Relaxed crystal structures

BaCu2Zn9 (I41/amd), relaxed in r2SCAN:
{"group": "I4_1/amd", "origin": 2, "cell": {"a": 10.609, "c": 6.854}, "sites": [["Ba", "4a", 0, 0.75, 0.125], ["Cu", "8d", 0, 0, 0.5], ["Zn", "4b", 0, 0.25, 0.375], ["Zn", "32i", 0.1244, 0.044, 0.1947]]}

NaZn9Ga2 (I41/amd), relaxed in r2SCAN:
{"group": "I4_1/amd", "origin": 2, "cell": {"a": 10.531, "c": 6.923}, "sites": [["Na", "4a", 0, 0.75, 0.125], ["Ga", "8d", 0, 0, 0.5], ["Zn", "4b", 0, 0.25, 0.375], ["Zn", "32i", 0.1214, 0.0442, 0.1726]]}

CaBe2Zn9 (I41/amd), relaxed in r2SCAN:
{"group": "I4_1/amd", "origin": 2, "cell": {"a": 10.262, "c": 6.528}, "sites": [["Ca", "4a", 0, 0.75, 0.125], ["Be", "8d", 0, 0, 0.5], ["Zn", "4b", 0, 0.25, 0.375], ["Zn", "32i", 0.122, 0.0478, 0.1875]]}

CaZn9Si2 (I41/amd), relaxed in r2SCAN:
{"group": "I4_1/amd", "origin": 2, "cell": {"a": 10.33, "c": 7.144}, "sites": [["Ca", "4a", 0, 0.75, 0.125], ["Si", "8d", 0, 0, 0.5], ["Zn", "4b", 0, 0.25, 0.375], ["Zn", "32i", 0.1218, 0.0463, 0.1696]]}

NaZn9Si2 (I41/amd), relaxed in r2SCAN:
{"group": "I4_1/amd", "origin": 2, "cell": {"a": 10.317, "c": 7.163}, "sites": [["Na", "4a", 0, 0.75, 0.125], ["Si", "8d", 0, 0, 0.5], ["Zn", "4b", 0, 0.25, 0.375], ["Zn", "32i", 0.1215, 0.0465, 0.1694]]}

Zn11Tl (I41/amd), relaxed in r2SCAN:
{"group": "I4_1/amd", "origin": 2, "cell": {"a": 10.696, "c": 6.761}, "sites": [["Tl", "4a", 0, 0.75, 0.125], ["Zn", "8d", 0, 0, 0.5], ["Zn", "4b", 0, 0.25, 0.375], ["Zn", "32i", 0.1227, 0.0434, 0.1824]]}

HgZn10Tl (I41/amd), relaxed in r2SCAN:
{"group": "I4_1/amd", "origin": 2, "cell": {"a": 10.882, "c": 6.813}, "sites": [["Tl", "4a", 0, 0.75, 0.125], ["Zn", "8d", 0, 0, 0.5], ["Hg", "4b", 0, 0.25, 0.375], ["Zn", "32i", 0.1234, 0.0372, 0.1838]]}

Zn10PbSn (I41/amd), relaxed in r2SCAN:
{"group": "I4_1/amd", "origin": 2, "cell": {"a": 11.042, "c": 6.783}, "sites": [["Pb", "4a", 0, 0.75, 0.125], ["Zn", "8d", 0, 0, 0.5], ["Sn", "4b", 0, 0.25, 0.375], ["Zn", "32i", 0.1235, 0.034, 0.1842]]}

HgZn10Pb (I41/amd), relaxed in r2SCAN:
{"group": "I4_1/amd", "origin": 2, "cell": {"a": 10.772, "c": 6.815}, "sites": [["Pb", "4a", 0, 0.75, 0.125], ["Zn", "8d", 0, 0, 0.5], ["Hg", "4b", 0, 0.25, 0.375], ["Zn", "32i", 0.1232, 0.0381, 0.1824]]}

LaZn10Al (I41/amd), relaxed in r2SCAN:
{"group": "I4_1/amd", "origin": 2, "cell": {"a": 10.501, "c": 6.891}, "sites": [["La", "4a", 0, 0.75, 0.125], ["Zn", "8d", 0, 0, 0.5], ["Al", "4b", 0, 0.25, 0.375], ["Zn", "32i", 0.1232, 0.0442, 0.1791]]}

CaZn9Al2 (I41/amd), relaxed in r2SCAN:
{"group": "I4_1/amd", "origin": 2, "cell": {"a": 10.522, "c": 6.933}, "sites": [["Ca", "4a", 0, 0.75, 0.125], ["Al", "8d", 0, 0, 0.5], ["Zn", "4b", 0, 0.25, 0.375], ["Zn", "32i", 0.1218, 0.0431, 0.1744]]}

CaZn10In (I41/amd), relaxed in r2SCAN:
{"group": "I4_1/amd", "origin": 2, "cell": {"a": 10.713, "c": 6.824}, "sites": [["Ca", "4a", 0, 0.75, 0.125], ["Zn", "8d", 0, 0, 0.5], ["In", "4b", 0, 0.25, 0.375], ["Zn", "32i", 0.123, 0.0396, 0.1783]]}

HgZn10Tl (I41/amd), relaxed in PBEsol:
{"group": "I4_1/amd", "origin": 2, "cell": {"a": 10.77, "c": 6.79}, "sites": [["Tl", "4a", 0, 0.75, 0.125], ["Zn", "8d", 0, 0, 0.5], ["Hg", "4b", 0, 0.25, 0.375], ["Zn", "32i", 0.1228, 0.0384, 0.1819]]}
